Relaxed structures: Fd-3m YRh2(100) on P63mc GaN(11-20)

1 cell of YRh2(100) on 1 of GaN(11-20), with [01-1] along [0001]; the film is strained by +4.2% and −2.0% in the plane and −1.1% along its normal. The learned potential PET-MAD placed the film on the substrate, for up to three pairs of terminations. DFT then relaxed up to 6 Å on each side of the interface, with the rest of the substrate held and the rest of the film rigid, and the same atoms of each slab alone.

The interface (24 Ga, 24 N, 14 Rh and 7 Y atoms), relaxed in r2SCAN+rVV10:
69
Lattice="5.1828 0 0 0 5.512 0 0 0 44.8" pbc="T T F"
N 3.25 0.934 7.05
N 0.658 4.575 7.051
Ga 5.057 0.725 7.278
Ga 2.465 4.783 7.276
N 0.642 1.835 8.637
Ga 2.592 1.857 8.599
N 3.233 3.675 8.637
Ga 5.181 3.653 8.598
N 3.223 0.927 10.227
N 0.632 4.583 10.226
Ga 5.177 0.911 10.254
Ga 2.586 4.6 10.254
N 0.639 1.837 11.821
Ga 2.591 1.837 11.821
Ga 0 3.675 11.821
N 3.23 3.675 11.821
Ga 0 0.919 13.412
N 3.23 0.919 13.412
N 0.639 4.593 13.412
Ga 2.591 4.593 13.412
N 0.639 1.837 15.004
Ga 2.591 1.837 15.004
Ga 0 3.675 15.004
N 3.23 3.675 15.004
Ga 0 0.919 16.595
N 3.23 0.919 16.595
N 0.639 4.593 16.595
Ga 2.591 4.593 16.595
N 0.639 1.837 18.186
Ga 2.591 1.837 18.186
Ga 0 3.675 18.186
N 3.23 3.675 18.186
N 3.235 0.906 19.748
Ga 0 0.918 19.777
N 0.637 4.594 19.781
Ga 2.589 4.587 19.78
Ga 2.59 1.833 21.311
N 0.645 1.849 21.361
N 3.224 3.659 21.368
Ga 5.176 3.684 21.382
N 3.272 0.856 22.835
Ga 0.029 0.948 22.979
Ga 2.566 4.539 22.988
N 0.624 4.61 22.976
Ga 2.652 1.729 24.381
N 0.712 1.957 24.554
N 3.172 3.63 24.602
Ga 5.096 3.784 24.65
Rh 0.64 0.353 25.95
Rh 3.244 0.001 26.074
Y 2.017 3.018 26.724
Rh 4.495 1.536 27.807
Rh 4.715 4.242 27.786
Y 1.965 0.215 28.621
Rh 3.275 2.94 29.629
Rh 0.69 2.889 29.652
Y 4.571 0.161 30.549
Rh 1.992 1.544 31.477
Rh 1.986 4.298 31.476
Y 4.582 2.922 32.374
Rh 0.685 0.165 33.336
Rh 3.299 0.165 33.331
Y 1.99 2.923 34.251
Rh 4.582 1.553 35.244
Rh 4.581 4.285 35.243
Y 1.99 0.166 35.902
Rh 0.749 2.922 37.019
Rh 3.235 2.915 37.023
Y 4.579 0.158 37.785

The strained slab of Fd-3m YRh2(100) alone (14 Rh and 7 Y atoms), relaxed in r2SCAN+rVV10:
21
Lattice="5.1828 0 0 0 5.512 0 0 0 25.6" pbc="T T F"
Rh 0.689 0.172 6.958
Rh 3.243 0.171 6.957
Y 1.966 2.928 7.553
Rh 4.557 1.567 8.699
Rh 4.558 4.289 8.699
Y 1.966 0.172 9.472
Rh 0.712 2.927 10.464
Rh 3.222 2.928 10.464
Y 4.559 0.172 11.403
Rh 1.97 1.551 12.347
Rh 1.964 4.305 12.346
Y 4.559 2.929 13.244
Rh 0.663 0.172 14.206
Rh 3.276 0.172 14.201
Y 1.968 2.93 15.121
Rh 4.559 1.56 16.114
Rh 4.559 4.292 16.113
Y 1.967 0.173 16.772
Rh 0.727 2.929 17.889
Rh 3.213 2.922 17.893
Y 4.556 0.165 18.655

The interface (24 Ga, 24 N, 14 Rh and 7 Y atoms), relaxed in r2SCAN+rVV10:
69
Lattice="5.1828 0 0 0 5.512 0 0 0 44.8" pbc="T T F"
N 3.25 0.934 7.042
N 0.658 4.575 7.043
Ga 5.057 0.725 7.271
Ga 2.465 4.783 7.269
N 0.642 1.835 8.63
Ga 2.592 1.857 8.591
N 3.233 3.675 8.629
Ga 5.181 3.653 8.591
N 3.223 0.927 10.219
Ga 5.177 0.911 10.247
N 0.632 4.583 10.219
Ga 2.586 4.6 10.247
N 0.639 1.837 11.814
Ga 2.591 1.837 11.814
Ga 0 3.675 11.814
N 3.23 3.675 11.814
Ga 0 0.919 13.405
N 3.23 0.919 13.405
N 0.639 4.593 13.405
Ga 2.591 4.593 13.405
N 0.639 1.837 14.996
Ga 2.591 1.837 14.996
Ga 0 3.675 14.996
N 3.23 3.675 14.996
Ga 0 0.919 16.587
N 3.23 0.919 16.587
N 0.639 4.593 16.587
Ga 2.591 4.593 16.587
N 0.639 1.837 18.178
Ga 2.591 1.837 18.178
Ga 0 3.675 18.178
N 3.23 3.675 18.178
Ga 5.178 0.904 19.74
N 3.229 0.926 19.78
N 0.639 4.585 19.762
Ga 2.591 4.598 19.778
N 0.646 1.82 21.305
Ga 5.176 3.647 21.34
Ga 2.594 1.861 21.383
N 3.228 3.7 21.379
Ga 5.177 0.854 22.832
N 0.648 4.534 22.932
N 3.231 0.971 23.008
Ga 2.585 4.643 22.997
N 0.628 1.665 24.425
Ga 0.025 3.457 24.474
Ga 2.502 1.978 24.637
N 3.316 3.833 24.566
Y 4.606 0.365 25.863
Rh 3.345 3.137 26.757
Rh 0.825 3.539 26.845
Y 2.046 0.596 27.897
Rh 4.673 1.949 28.621
Rh 4.585 4.699 28.668
Y 2.088 3.35 29.609
Rh 0.774 0.57 30.522
Rh 3.364 0.624 30.516
Y 4.675 3.354 31.483
Rh 2.081 1.974 32.38
Rh 2.087 4.733 32.381
Y 4.678 0.598 33.297
Rh 3.363 3.348 34.241
Rh 0.826 3.355 34.255
Y 2.087 0.597 35.196
Rh 4.679 1.998 36.056
Rh 4.674 4.703 36.059
Y 2.092 3.354 37.12
Rh 0.825 0.592 37.77
Rh 3.358 0.595 37.778

The strained slab of Fd-3m YRh2(100) alone (14 Rh and 7 Y atoms), relaxed in r2SCAN+rVV10:
21
Lattice="5.1828 0 0 0 5.512 0 0 0 25.6" pbc="T T F"
Y 4.642 0.158 6.882
Rh 0.816 3.363 7.745
Rh 3.284 3.36 7.745
Y 2.051 0.582 8.812
Rh 4.643 1.9 9.461
Rh 4.641 4.66 9.59
Y 2.05 3.341 10.482
Rh 0.757 0.593 11.413
Rh 3.345 0.597 11.414
Y 4.642 3.343 12.374
Rh 2.047 1.963 13.271
Rh 2.054 4.721 13.272
Y 4.645 0.587 14.188
Rh 0.793 3.344 15.146
Rh 3.33 3.337 15.132
Y 2.054 0.585 16.087
Rh 4.646 1.986 16.947
Rh 4.641 4.691 16.95
Y 2.059 3.342 18.011
Rh 0.792 0.581 18.662
Rh 3.325 0.584 18.669

The interface (24 Ga, 24 N, 14 Rh and 7 Y atoms), relaxed in r2SCAN+rVV10:
69
Lattice="5.1828 0 0 0 5.512 0 0 0 44.8" pbc="T T F"
N 3.25 0.934 6.864
N 0.658 4.575 6.864
Ga 5.057 0.725 7.092
Ga 2.465 4.783 7.09
Ga 2.592 1.857 8.412
Ga 5.181 3.653 8.412
N 0.642 1.835 8.451
N 3.233 3.675 8.451
N 3.223 0.927 10.04
N 0.632 4.583 10.04
Ga 5.177 0.911 10.068
Ga 2.586 4.6 10.068
N 0.639 1.837 11.635
Ga 2.591 1.837 11.635
Ga 0 3.675 11.635
N 3.23 3.675 11.635
Ga 0 0.919 13.226
N 3.23 0.919 13.226
N 0.639 4.593 13.226
Ga 2.591 4.593 13.226
N 0.639 1.837 14.817
Ga 2.591 1.837 14.817
Ga 0 3.675 14.817
N 3.23 3.675 14.817
Ga 0 0.919 16.409
N 3.23 0.919 16.409
N 0.639 4.593 16.409
Ga 2.591 4.593 16.409
N 0.639 1.837 18
Ga 2.591 1.837 18
Ga 0 3.675 18
N 3.23 3.675 18
N 3.225 0.919 19.599
Ga 5.176 0.918 19.578
N 0.634 4.597 19.588
Ga 2.585 4.595 19.581
N 0.633 1.848 21.155
Ga 2.581 1.841 21.192
N 3.224 3.671 21.16
Ga 5.171 3.676 21.178
Ga 5.171 0.928 22.727
Ga 2.583 4.585 22.746
N 3.231 0.907 22.794
N 0.64 4.609 22.762
N 0.71 1.942 24.234
N 3.247 3.639 24.278
Ga 2.642 1.841 24.423
Ga 5.18 3.708 24.438
Rh 0.345 0.413 25.471
Y 2.751 4.571 26.207
Rh 3.925 1.735 27.086
Rh 1.298 1.944 27.372
Y 0.159 4.622 28.21
Rh 2.794 3.316 29.021
Rh 2.748 0.565 29.068
Y 0.149 1.9 29.976
Rh 1.48 4.667 30.905
Rh 4.079 4.679 30.915
Y 2.773 1.912 31.867
Rh 0.178 0.532 32.764
Rh 0.184 3.291 32.765
Y 2.718 4.669 33.664
Rh 4.087 1.908 34.647
Rh 1.482 1.906 34.654
Y 0.07 4.662 35.503
Rh 2.735 0.488 36.428
Rh 2.736 3.322 36.432
Y 0.135 1.906 37.361
Rh 1.07 4.66 37.925

The strained slab of Fd-3m YRh2(100) alone (14 Rh and 7 Y atoms), relaxed in r2SCAN+rVV10:
21
Lattice="5.1828 0 0 0 5.512 0 0 0 25.6" pbc="T T F"
Rh 0.141 0.148 6.723
Y 2.725 4.582 7.185
Rh 1.41 1.883 8.211
Rh 4.046 1.884 8.208
Y 0.133 4.559 9.134
Rh 2.728 0.524 9.999
Rh 2.727 3.315 9.99
Y 0.139 1.862 10.873
Rh 1.421 4.675 11.86
Rh 4.023 4.67 11.877
Y 2.733 1.916 12.817
Rh 0.138 0.536 13.714
Rh 0.144 3.295 13.716
Y 2.678 4.673 14.614
Rh 1.442 1.91 15.604
Rh 4.047 1.912 15.597
Y 0.03 4.666 16.453
Rh 2.695 0.492 17.378
Rh 2.696 3.326 17.382
Y 0.095 1.91 18.312
Rh 1.03 4.664 18.875
